Relaxed structures from a DFT study of the reaction Si2H6(g) → Si2H5* + H* (dissociative adsorption) at two neighbouring rebonded atoms at a step's foot (bare Si and bare Si) on clean Si(001)-2×1 with rebonded SB steps

They can include metastable forms and reference structures, such as a clean host or a free molecule. Learned potentials proposed many of the starting structures, and made any amorphous part.

A slab (H70Si206), relaxed in r2SCAN+rVV10 with the first 128 atoms held:
276
Lattice="15.3748 0 0 0 30.7495 0 0 0 25" pbc="T T F"
H 1.922 0.789 6
H 5.766 0.789 6
H 9.609 0.789 6
H 13.453 0.789 6
H 1.922 3.055 6
H 5.766 3.055 6
H 9.609 3.055 6
H 13.453 3.055 6
H 1.922 4.633 6
H 5.766 4.633 6
H 9.609 4.633 6
H 13.453 4.633 6
H 1.922 6.899 6
H 5.766 6.899 6
H 9.609 6.899 6
H 13.453 6.899 6
H 1.922 8.476 6
H 5.766 8.476 6
H 9.609 8.476 6
H 13.453 8.476 6
H 1.922 10.742 6
H 5.766 10.742 6
H 9.609 10.742 6
H 13.453 10.742 6
H 1.922 12.32 6
H 5.766 12.32 6
H 9.609 12.32 6
H 13.453 12.32 6
H 1.922 14.586 6
H 5.766 14.586 6
H 9.609 14.586 6
H 13.453 14.586 6
H 1.922 16.164 6
H 5.766 16.164 6
H 9.609 16.164 6
H 13.453 16.164 6
H 1.922 18.43 6
H 5.766 18.43 6
H 9.609 18.43 6
H 13.453 18.43 6
H 1.922 20.007 6
H 5.766 20.007 6
H 9.609 20.007 6
H 13.453 20.007 6
H 1.922 22.273 6
H 5.766 22.273 6
H 9.609 22.273 6
H 13.453 22.273 6
H 1.922 23.851 6
H 5.766 23.851 6
H 9.609 23.851 6
H 13.453 23.851 6
H 1.922 26.117 6
H 5.766 26.117 6
H 9.609 26.117 6
H 13.453 26.117 6
H 1.922 27.695 6
H 5.766 27.695 6
H 9.609 27.695 6
H 13.453 27.695 6
H 1.922 29.961 6
H 5.766 29.961 6
H 9.609 29.961 6
H 13.453 29.961 6
Si 1.922 1.922 6.968
Si 5.766 1.922 6.968
Si 9.609 1.922 6.968
Si 13.453 1.922 6.968
Si 1.922 5.766 6.968
Si 5.766 5.766 6.968
Si 9.609 5.766 6.968
Si 13.453 5.766 6.968
Si 1.922 9.609 6.968
Si 5.766 9.609 6.968
Si 9.609 9.609 6.968
Si 13.453 9.609 6.968
Si 1.922 13.453 6.968
Si 5.766 13.453 6.968
Si 9.609 13.453 6.968
Si 13.453 13.453 6.968
Si 1.922 17.297 6.968
Si 5.766 17.297 6.968
Si 9.609 17.297 6.968
Si 13.453 17.297 6.968
Si 1.922 21.14 6.968
Si 5.766 21.14 6.968
Si 9.609 21.14 6.968
Si 13.453 21.14 6.968
Si 1.922 24.984 6.968
Si 5.766 24.984 6.968
Si 9.609 24.984 6.968
Si 13.453 24.984 6.968
Si 1.922 28.828 6.968
Si 5.766 28.828 6.968
Si 9.609 28.828 6.968
Si 13.453 28.828 6.968
Si 0 1.922 8.327
Si 3.844 1.922 8.327
Si 7.687 1.922 8.327
Si 11.531 1.922 8.327
Si 0 5.766 8.327
Si 3.844 5.766 8.327
Si 7.687 5.766 8.327
Si 11.531 5.766 8.327
Si 0 9.609 8.327
Si 3.844 9.609 8.327
Si 7.687 9.609 8.327
Si 11.531 9.609 8.327
Si 0 13.453 8.327
Si 3.844 13.453 8.327
Si 7.687 13.453 8.327
Si 11.531 13.453 8.327
Si 0 17.297 8.327
Si 3.844 17.297 8.327
Si 7.687 17.297 8.327
Si 11.531 17.297 8.327
Si 0 21.14 8.327
Si 3.844 21.14 8.327
Si 7.687 21.14 8.327
Si 11.531 21.14 8.327
Si 0 24.984 8.327
Si 3.844 24.984 8.327
Si 7.687 24.984 8.327
Si 11.531 24.984 8.327
Si 0 28.828 8.327
Si 3.844 28.828 8.327
Si 7.687 28.828 8.327
Si 11.531 28.828 8.327
Si 0 3.833 9.615
Si 7.689 3.834 9.617
Si 3.843 3.854 9.615
Si 11.529 3.853 9.613
Si 3.828 11.53 9.626
Si 7.632 11.518 9.613
Si 11.519 11.532 9.611
Si 15.328 11.517 9.616
Si 0.014 26.907 9.618
Si 3.891 26.922 9.619
Si 7.701 26.907 9.618
Si 11.578 26.922 9.618
Si 3.887 15.372 9.669
Si 7.686 15.375 9.677
Si 11.572 15.372 9.669
Si 15.372 15.375 9.677
Si 3.874 19.219 9.713
Si 7.655 19.216 9.713
Si 11.559 19.219 9.712
Si 15.34 19.216 9.713
Si 3.851 23.059 9.675
Si 7.652 23.063 9.67
Si 11.537 23.059 9.676
Si 15.339 23.063 9.671
Si 0.002 7.701 9.793
Si 3.845 7.716 9.787
Si 7.689 7.701 9.794
Si 11.532 7.713 9.783
Si -0.001 30.724 9.784
Si 3.841 30.737 9.793
Si 7.686 30.724 9.784
Si 11.529 30.737 9.793
Si 1.921 3.846 10.941
Si 5.765 3.845 10.939
Si 9.612 3.847 10.942
Si 13.45 3.842 10.935
Si 1.883 11.496 10.896
Si 9.569 11.488 10.862
Si 1.955 26.943 10.888
Si 9.643 26.943 10.887
Si 5.727 11.563 10.98
Si 13.42 11.563 10.955
Si 1.951 15.357 10.962
Si 9.637 15.353 10.965
Si 1.919 19.216 11.009
Si 9.608 19.213 11.011
Si 1.903 23.075 10.965
Si 9.588 23.074 10.967
Si 5.804 26.866 10.97
Si 13.491 26.865 10.968
Si 5.788 15.402 11.08
Si 13.472 15.401 11.081
Si 5.749 23.024 11.079
Si 13.437 23.023 11.08
Si 1.928 7.744 11.23
Si 9.618 7.745 11.227
Si 5.764 7.758 11.232
Si 13.448 7.757 11.225
Si 5.763 19.212 11.187
Si 13.447 19.212 11.185
Si 1.912 30.702 11.23
Si 5.769 30.687 11.227
Si 9.6 30.7 11.227
Si 13.457 30.684 11.226
Si 1.914 13.394 12.215
Si 9.605 13.373 12.192
Si 1.931 25.045 12.204
Si 9.616 25.045 12.203
Si 1.94 17.267 12.311
Si 9.629 17.264 12.317
Si 1.91 21.165 12.316
Si 9.597 21.161 12.316
Si 13.35 5.687 12.442
Si 5.796 13.446 12.366
Si 13.469 13.437 12.354
Si 5.737 24.983 12.357
Si 13.423 24.982 12.355
Si 1.814 2.011 12.461
Si 5.867 2.003 12.455
Si 9.502 2.008 12.457
Si 13.558 2.001 12.452
Si 2.03 5.685 12.457
Si 5.663 5.689 12.453
Si 9.717 5.687 12.458
Si 9.509 9.821 12.501
Si 13.556 9.83 12.531
Si 2.005 28.642 12.538
Si 9.691 28.643 12.537
Si 1.823 9.797 12.555
Si 5.882 9.812 12.574
Si 5.755 17.244 12.561
Si 13.44 17.246 12.561
Si 5.78 21.178 12.559
Si 13.466 21.176 12.559
Si 5.662 28.625 12.553
Si 13.349 28.622 12.551
Si 3.843 2.905 13.192
Si 11.533 2.892 13.191
Si 0 4.793 13.186
Si 7.689 4.79 13.189
Si 3.844 10.695 13.348
Si 7.684 27.733 13.343
Si 15.372 27.733 13.343
Si 11.521 10.663 13.431
Si 0.029 12.94 13.617
Si 7.734 12.923 13.614
Si 3.805 13.143 13.579
Si 11.478 13.158 13.578
Si 0.038 25.278 13.567
Si 7.728 25.281 13.571
Si 3.805 25.496 13.615
Si 11.491 25.497 13.614
Si 3.74 17.027 13.838
Si 11.429 17.034 13.845
Si 7.791 17.148 13.793
Si 0.103 17.169 13.787
Si 0.11 21.336 13.837
Si 3.749 21.284 13.795
Si 11.435 21.284 13.794
Si 7.796 21.356 13.839
Si 7.685 2.561 13.901
Si 15.369 2.567 13.903
Si 3.848 5.134 13.902
Si 11.54 5.127 13.896
Si 0.004 10.444 14.01
Si 7.739 10.428 14.023
Si 3.817 27.992 13.988
Si 11.504 27.991 13.987
Si 8.652 14.945 14.413
Si 0.938 14.962 14.413
Si 2.892 23.473 14.405
Si 10.577 23.476 14.406
Si 2.983 19.164 14.565
Si 10.706 19.171 14.611
Si 8.477 19.237 14.704
Si 0.758 19.233 14.782
H 14.05 7.433 14.949
H 10.366 8.025 14.974
Si 3.168 14.984 15.049
Si 0.664 23.413 15.004
Si 8.351 23.424 15.025
H 11.553 10.133 15.13
Si 10.874 14.989 15.068
Si 11.299 8.757 15.857
Si 13.376 7.742 16.234
H 13.107 6.491 16.987
H 14.2 8.66 17.053
H 10.611 9.2 17.095

A slab (H70Si206), relaxed in r2SCAN+rVV10 with the first 128 atoms held:
276
Lattice="15.3748 0 0 0 30.7495 0 0 0 25" pbc="T T F"
H 1.922 0.789 6
H 5.766 0.789 6
H 9.609 0.789 6
H 13.453 0.789 6
H 1.922 3.055 6
H 5.766 3.055 6
H 9.609 3.055 6
H 13.453 3.055 6
H 1.922 4.633 6
H 5.766 4.633 6
H 9.609 4.633 6
H 13.453 4.633 6
H 1.922 6.899 6
H 5.766 6.899 6
H 9.609 6.899 6
H 13.453 6.899 6
H 1.922 8.476 6
H 5.766 8.476 6
H 9.609 8.476 6
H 13.453 8.476 6
H 1.922 10.742 6
H 5.766 10.742 6
H 9.609 10.742 6
H 13.453 10.742 6
H 1.922 12.32 6
H 5.766 12.32 6
H 9.609 12.32 6
H 13.453 12.32 6
H 1.922 14.586 6
H 5.766 14.586 6
H 9.609 14.586 6
H 13.453 14.586 6
H 1.922 16.164 6
H 5.766 16.164 6
H 9.609 16.164 6
H 13.453 16.164 6
H 1.922 18.43 6
H 5.766 18.43 6
H 9.609 18.43 6
H 13.453 18.43 6
H 1.922 20.007 6
H 5.766 20.007 6
H 9.609 20.007 6
H 13.453 20.007 6
H 1.922 22.273 6
H 5.766 22.273 6
H 9.609 22.273 6
H 13.453 22.273 6
H 1.922 23.851 6
H 5.766 23.851 6
H 9.609 23.851 6
H 13.453 23.851 6
H 1.922 26.117 6
H 5.766 26.117 6
H 9.609 26.117 6
H 13.453 26.117 6
H 1.922 27.695 6
H 5.766 27.695 6
H 9.609 27.695 6
H 13.453 27.695 6
H 1.922 29.961 6
H 5.766 29.961 6
H 9.609 29.961 6
H 13.453 29.961 6
Si 1.922 1.922 6.968
Si 5.766 1.922 6.968
Si 9.609 1.922 6.968
Si 13.453 1.922 6.968
Si 1.922 5.766 6.968
Si 5.766 5.766 6.968
Si 9.609 5.766 6.968
Si 13.453 5.766 6.968
Si 1.922 9.609 6.968
Si 5.766 9.609 6.968
Si 9.609 9.609 6.968
Si 13.453 9.609 6.968
Si 1.922 13.453 6.968
Si 5.766 13.453 6.968
Si 9.609 13.453 6.968
Si 13.453 13.453 6.968
Si 1.922 17.297 6.968
Si 5.766 17.297 6.968
Si 9.609 17.297 6.968
Si 13.453 17.297 6.968
Si 1.922 21.14 6.968
Si 5.766 21.14 6.968
Si 9.609 21.14 6.968
Si 13.453 21.14 6.968
Si 1.922 24.984 6.968
Si 5.766 24.984 6.968
Si 9.609 24.984 6.968
Si 13.453 24.984 6.968
Si 1.922 28.828 6.968
Si 5.766 28.828 6.968
Si 9.609 28.828 6.968
Si 13.453 28.828 6.968
Si 0 1.922 8.327
Si 3.844 1.922 8.327
Si 7.687 1.922 8.327
Si 11.531 1.922 8.327
Si 0 5.766 8.327
Si 3.844 5.766 8.327
Si 7.687 5.766 8.327
Si 11.531 5.766 8.327
Si 0 9.609 8.327
Si 3.844 9.609 8.327
Si 7.687 9.609 8.327
Si 11.531 9.609 8.327
Si 0 13.453 8.327
Si 3.844 13.453 8.327
Si 7.687 13.453 8.327
Si 11.531 13.453 8.327
Si 0 17.297 8.327
Si 3.844 17.297 8.327
Si 7.687 17.297 8.327
Si 11.531 17.297 8.327
Si 0 21.14 8.327
Si 3.844 21.14 8.327
Si 7.687 21.14 8.327
Si 11.531 21.14 8.327
Si 0 24.984 8.327
Si 3.844 24.984 8.327
Si 7.687 24.984 8.327
Si 11.531 24.984 8.327
Si 0 28.828 8.327
Si 3.844 28.828 8.327
Si 7.687 28.828 8.327
Si 11.531 28.828 8.327
Si 0.001 3.833 9.615
Si 7.688 3.834 9.617
Si 3.843 3.854 9.615
Si 11.529 3.854 9.616
Si 0.009 11.528 9.626
Si 3.88 11.518 9.611
Si 7.695 11.531 9.611
Si 11.576 11.516 9.615
Si 0.012 26.907 9.618
Si 3.89 26.923 9.619
Si 7.699 26.907 9.618
Si 11.578 26.922 9.618
Si 3.853 15.375 9.675
Si 7.653 15.373 9.671
Si 11.541 15.376 9.674
Si 15.34 15.373 9.672
Si 3.873 19.218 9.716
Si 7.655 19.218 9.71
Si 11.56 19.218 9.717
Si 15.341 19.218 9.711
Si 3.852 23.06 9.674
Si 7.653 23.063 9.671
Si 11.54 23.06 9.674
Si 15.34 23.062 9.672
Si 3.841 7.71 9.783
Si 7.687 7.705 9.796
Si 11.529 7.709 9.783
Si 15.373 7.707 9.799
Si -0.001 30.723 9.782
Si 3.841 30.737 9.793
Si 7.684 30.724 9.783
Si 11.528 30.736 9.793
Si 1.923 3.846 10.941
Si 5.765 3.847 10.94
Si 9.609 3.842 10.943
Si 13.453 3.841 10.937
Si 1.953 11.487 10.896
Si 9.639 11.475 10.869
Si 5.786 11.569 10.943
Si 1.954 26.946 10.887
Si 9.641 26.942 10.885
Si 13.482 11.562 10.978
Si 9.593 15.349 10.963
Si 1.906 15.352 10.965
Si 1.915 19.216 11.011
Si 9.603 19.213 11.012
Si 1.906 23.078 10.965
Si 9.594 23.077 10.964
Si 5.802 26.867 10.97
Si 13.49 26.864 10.97
Si 5.75 15.402 11.08
Si 13.436 15.406 11.081
Si 5.748 23.026 11.079
Si 13.435 23.024 11.081
Si 1.926 7.742 11.232
Si 9.612 7.739 11.231
Si 5.759 7.76 11.227
Si 13.442 7.756 11.233
Si 5.768 19.215 11.184
Si 13.454 19.215 11.187
Si 1.912 30.702 11.229
Si 5.768 30.689 11.228
Si 9.597 30.698 11.227
Si 13.458 30.682 11.224
Si 1.928 13.384 12.212
Si 9.611 13.368 12.186
Si 1.927 25.049 12.203
Si 9.612 25.047 12.203
Si 1.901 17.262 12.312
Si 9.585 17.259 12.315
Si 1.901 21.167 12.313
Si 9.587 21.166 12.312
Si 13.562 1.996 12.449
Si 13.352 5.684 12.45
Si 5.737 13.437 12.351
Si 13.417 13.447 12.361
Si 5.733 24.985 12.357
Si 13.42 24.983 12.359
Si 1.817 2.011 12.459
Si 5.867 2.005 12.456
Si 9.498 2.004 12.457
Si 2.035 5.683 12.458
Si 5.662 5.693 12.452
Si 9.723 5.681 12.461
Si 5.647 9.843 12.515
Si 9.705 9.808 12.518
Si 1.999 28.644 12.539
Si 9.686 28.64 12.536
Si 2.021 9.793 12.558
Si 13.329 9.813 12.575
Si 5.775 17.249 12.557
Si 13.459 17.25 12.561
Si 5.774 21.179 12.556
Si 13.461 21.178 12.561
Si 5.661 28.626 12.552
Si 13.348 28.623 12.552
Si 3.844 2.907 13.196
Si 11.533 2.882 13.182
Si 0.004 4.79 13.186
Si 7.689 4.793 13.187
Si 7.68 27.731 13.348
Si 15.368 27.731 13.347
Si 7.68 10.664 13.423
Si 15.37 10.691 13.352
Si 3.81 12.913 13.619
Si 11.48 12.921 13.609
Si 0.033 13.148 13.572
Si 7.734 13.166 13.568
Si 0.037 25.276 13.571
Si 7.722 25.277 13.571
Si 3.801 25.505 13.614
Si 11.487 25.501 13.614
Si 0.106 17.095 13.836
Si 3.744 17.114 13.794
Si 7.789 17.094 13.84
Si 11.426 17.115 13.801
Si 0.106 21.33 13.837
Si 3.744 21.308 13.797
Si 7.791 21.332 13.835
Si 11.427 21.307 13.8
Si 7.683 2.566 13.902
Si 15.372 2.562 13.9
Si 3.851 5.139 13.908
Si 11.543 5.106 13.894
Si 3.839 10.425 14.019
Si 11.478 10.439 14.025
Si 3.813 27.996 13.987
Si 11.5 27.993 13.984
Si 2.879 14.928 14.4
Si 10.547 14.934 14.407
Si 2.876 23.49 14.405
Si 10.555 23.488 14.404
Si 2.916 19.211 14.542
Si 10.585 19.211 14.538
Si 0.695 19.213 14.803
Si 8.364 19.214 14.81
H 6.634 7.999 14.941
Si 0.654 15.012 15.021
Si 8.33 15.018 15.038
Si 0.653 23.413 15.02
Si 8.333 23.413 15.023
H 10.217 7.555 15.134
H 7.755 10.15 15.125
Si 7.446 8.807 15.882
Si 9.499 7.818 16.401
H 6.617 9.271 17.019
H 9.18 6.533 17.078
H 10.275 8.698 17.302

A slab (H70Si206), relaxed in r2SCAN+rVV10 with the first 128 atoms held:
276
Lattice="15.3748 0 0 0 30.7495 0 0 0 25" pbc="T T F"
H 1.922 0.789 6
H 5.766 0.789 6
H 9.609 0.789 6
H 13.453 0.789 6
H 1.922 3.055 6
H 5.766 3.055 6
H 9.609 3.055 6
H 13.453 3.055 6
H 1.922 4.633 6
H 5.766 4.633 6
H 9.609 4.633 6
H 13.453 4.633 6
H 1.922 6.899 6
H 5.766 6.899 6
H 9.609 6.899 6
H 13.453 6.899 6
H 1.922 8.476 6
H 5.766 8.476 6
H 9.609 8.476 6
H 13.453 8.476 6
H 1.922 10.742 6
H 5.766 10.742 6
H 9.609 10.742 6
H 13.453 10.742 6
H 1.922 12.32 6
H 5.766 12.32 6
H 9.609 12.32 6
H 13.453 12.32 6
H 1.922 14.586 6
H 5.766 14.586 6
H 9.609 14.586 6
H 13.453 14.586 6
H 1.922 16.164 6
H 5.766 16.164 6
H 9.609 16.164 6
H 13.453 16.164 6
H 1.922 18.43 6
H 5.766 18.43 6
H 9.609 18.43 6
H 13.453 18.43 6
H 1.922 20.007 6
H 5.766 20.007 6
H 9.609 20.007 6
H 13.453 20.007 6
H 1.922 22.273 6
H 5.766 22.273 6
H 9.609 22.273 6
H 13.453 22.273 6
H 1.922 23.851 6
H 5.766 23.851 6
H 9.609 23.851 6
H 13.453 23.851 6
H 1.922 26.117 6
H 5.766 26.117 6
H 9.609 26.117 6
H 13.453 26.117 6
H 1.922 27.695 6
H 5.766 27.695 6
H 9.609 27.695 6
H 13.453 27.695 6
H 1.922 29.961 6
H 5.766 29.961 6
H 9.609 29.961 6
H 13.453 29.961 6
Si 1.922 1.922 6.968
Si 5.766 1.922 6.968
Si 9.609 1.922 6.968
Si 13.453 1.922 6.968
Si 1.922 5.766 6.968
Si 5.766 5.766 6.968
Si 9.609 5.766 6.968
Si 13.453 5.766 6.968
Si 1.922 9.609 6.968
Si 5.766 9.609 6.968
Si 9.609 9.609 6.968
Si 13.453 9.609 6.968
Si 1.922 13.453 6.968
Si 5.766 13.453 6.968
Si 9.609 13.453 6.968
Si 13.453 13.453 6.968
Si 1.922 17.297 6.968
Si 5.766 17.297 6.968
Si 9.609 17.297 6.968
Si 13.453 17.297 6.968
Si 1.922 21.14 6.968
Si 5.766 21.14 6.968
Si 9.609 21.14 6.968
Si 13.453 21.14 6.968
Si 1.922 24.984 6.968
Si 5.766 24.984 6.968
Si 9.609 24.984 6.968
Si 13.453 24.984 6.968
Si 1.922 28.828 6.968
Si 5.766 28.828 6.968
Si 9.609 28.828 6.968
Si 13.453 28.828 6.968
Si 0 1.922 8.327
Si 3.844 1.922 8.327
Si 7.687 1.922 8.327
Si 11.531 1.922 8.327
Si 0 5.766 8.327
Si 3.844 5.766 8.327
Si 7.687 5.766 8.327
Si 11.531 5.766 8.327
Si 0 9.609 8.327
Si 3.844 9.609 8.327
Si 7.687 9.609 8.327
Si 11.531 9.609 8.327
Si 0 13.453 8.327
Si 3.844 13.453 8.327
Si 7.687 13.453 8.327
Si 11.531 13.453 8.327
Si 0 17.297 8.327
Si 3.844 17.297 8.327
Si 7.687 17.297 8.327
Si 11.531 17.297 8.327
Si 0 21.14 8.327
Si 3.844 21.14 8.327
Si 7.687 21.14 8.327
Si 11.531 21.14 8.327
Si 0 24.984 8.327
Si 3.844 24.984 8.327
Si 7.687 24.984 8.327
Si 11.531 24.984 8.327
Si 0 28.828 8.327
Si 3.844 28.828 8.327
Si 7.687 28.828 8.327
Si 11.531 28.828 8.327
Si 0 3.834 9.616
Si 7.689 3.834 9.616
Si 3.843 3.854 9.615
Si 11.53 3.854 9.615
Si 3.827 11.529 9.626
Si 7.629 11.519 9.61
Si 11.521 11.531 9.609
Si 15.326 11.516 9.618
Si 0.015 26.908 9.618
Si 3.892 26.923 9.62
Si 7.701 26.907 9.619
Si 11.579 26.923 9.618
Si 3.886 15.372 9.67
Si 7.685 15.376 9.676
Si 11.573 15.372 9.668
Si 15.373 15.375 9.677
Si 3.874 19.22 9.714
Si 7.655 19.216 9.714
Si 11.559 19.22 9.711
Si 15.34 19.216 9.713
Si 3.851 23.059 9.675
Si 7.652 23.063 9.671
Si 11.537 23.059 9.677
Si 15.34 23.063 9.67
Si 0.002 7.701 9.794
Si 3.846 7.715 9.788
Si 7.69 7.7 9.793
Si 11.534 7.713 9.783
Si -0.001 30.724 9.783
Si 3.841 30.737 9.792
Si 7.686 30.724 9.783
Si 11.529 30.737 9.792
Si 9.567 11.492 10.85
Si 1.921 3.845 10.94
Si 5.766 3.845 10.938
Si 9.61 3.846 10.942
Si 13.452 3.845 10.939
Si 1.882 11.497 10.897
Si 1.956 26.945 10.889
Si 9.643 26.944 10.887
Si 5.727 11.564 10.981
Si 13.417 11.559 10.962
Si 1.95 15.357 10.965
Si 9.637 15.356 10.962
Si 1.918 19.217 11.009
Si 9.607 19.214 11.011
Si 1.903 23.076 10.965
Si 9.589 23.075 10.968
Si 5.805 26.868 10.973
Si 13.492 26.868 10.969
Si 5.787 15.403 11.082
Si 13.474 15.401 11.08
Si 5.749 23.025 11.08
Si 13.437 23.024 11.079
Si 1.93 7.74 11.232
Si 9.619 7.739 11.224
Si 5.766 7.754 11.233
Si 13.45 7.754 11.231
Si 5.763 19.213 11.189
Si 13.447 19.213 11.183
Si 1.913 30.702 11.227
Si 5.769 30.688 11.226
Si 9.601 30.703 11.226
Si 13.457 30.688 11.225
Si 1.913 13.393 12.218
Si 9.605 13.375 12.182
Si 1.93 25.046 12.204
Si 9.619 25.046 12.204
Si 1.939 17.268 12.311
Si 9.63 17.265 12.316
Si 1.908 21.166 12.317
Si 9.598 21.161 12.319
Si 5.795 13.447 12.369
Si 13.467 13.437 12.354
Si 5.737 24.984 12.359
Si 13.424 24.985 12.353
Si 1.813 2.01 12.457
Si 5.868 2.003 12.453
Si 9.502 2.01 12.458
Si 13.556 2.002 12.453
Si 2.03 5.679 12.459
Si 5.664 5.685 12.455
Si 9.718 5.683 12.46
Si 13.351 5.687 12.455
Si 9.517 9.822 12.481
Si 13.561 9.823 12.543
Si 2.004 28.646 12.539
Si 9.692 28.646 12.535
Si 1.827 9.795 12.554
Si 5.883 9.811 12.574
Si 5.756 17.245 12.565
Si 13.441 17.248 12.558
Si 5.778 21.179 12.561
Si 13.466 21.176 12.557
Si 5.664 28.63 12.555
Si 13.353 28.628 12.552
Si 3.843 2.901 13.191
Si 11.531 2.9 13.194
Si 0.001 4.784 13.19
Si 7.689 4.784 13.189
Si 7.686 27.736 13.342
Si 15.373 27.735 13.346
Si 3.845 10.694 13.352
Si 11.521 10.664 13.426
Si 0.026 12.938 13.618
Si 7.739 12.931 13.609
Si 3.804 13.14 13.582
Si 11.473 13.153 13.571
Si 0.038 25.28 13.567
Si 7.729 25.282 13.57
Si 3.803 25.496 13.616
Si 11.494 25.498 13.613
Si 3.738 17.031 13.841
Si 11.43 17.03 13.843
Si 0.102 17.179 13.789
Si 7.794 17.15 13.794
Si 0.108 21.338 13.836
Si 3.747 21.289 13.796
Si 11.438 21.281 13.794
Si 7.797 21.356 13.841
Si 7.683 2.555 13.904
Si 15.37 2.554 13.904
Si 3.848 5.129 13.904
Si 11.537 5.131 13.907
Si 0.013 10.437 14.013
Si 7.751 10.437 13.999
Si 3.817 27.992 13.986
Si 11.505 27.992 13.983
Si 8.665 14.949 14.419
Si 0.922 14.967 14.412
Si 2.883 23.476 14.405
Si 10.59 23.474 14.408
Si 2.977 19.168 14.563
Si 10.709 19.168 14.611
Si 8.48 19.239 14.705
Si 0.753 19.239 14.796
Si 3.153 14.986 15.04
Si 0.656 23.414 15.009
Si 8.362 23.425 15.015
H 11.449 10.194 15.107
Si 10.888 14.986 15.073
H 10.175 8.12 15.248
Si 10.753 9.186 16.097
H 9.142 11.83 16.736
H 11.955 8.683 16.807
Si 9.293 10.502 17.374
H 7.997 9.8 17.5
H 9.915 10.675 18.713
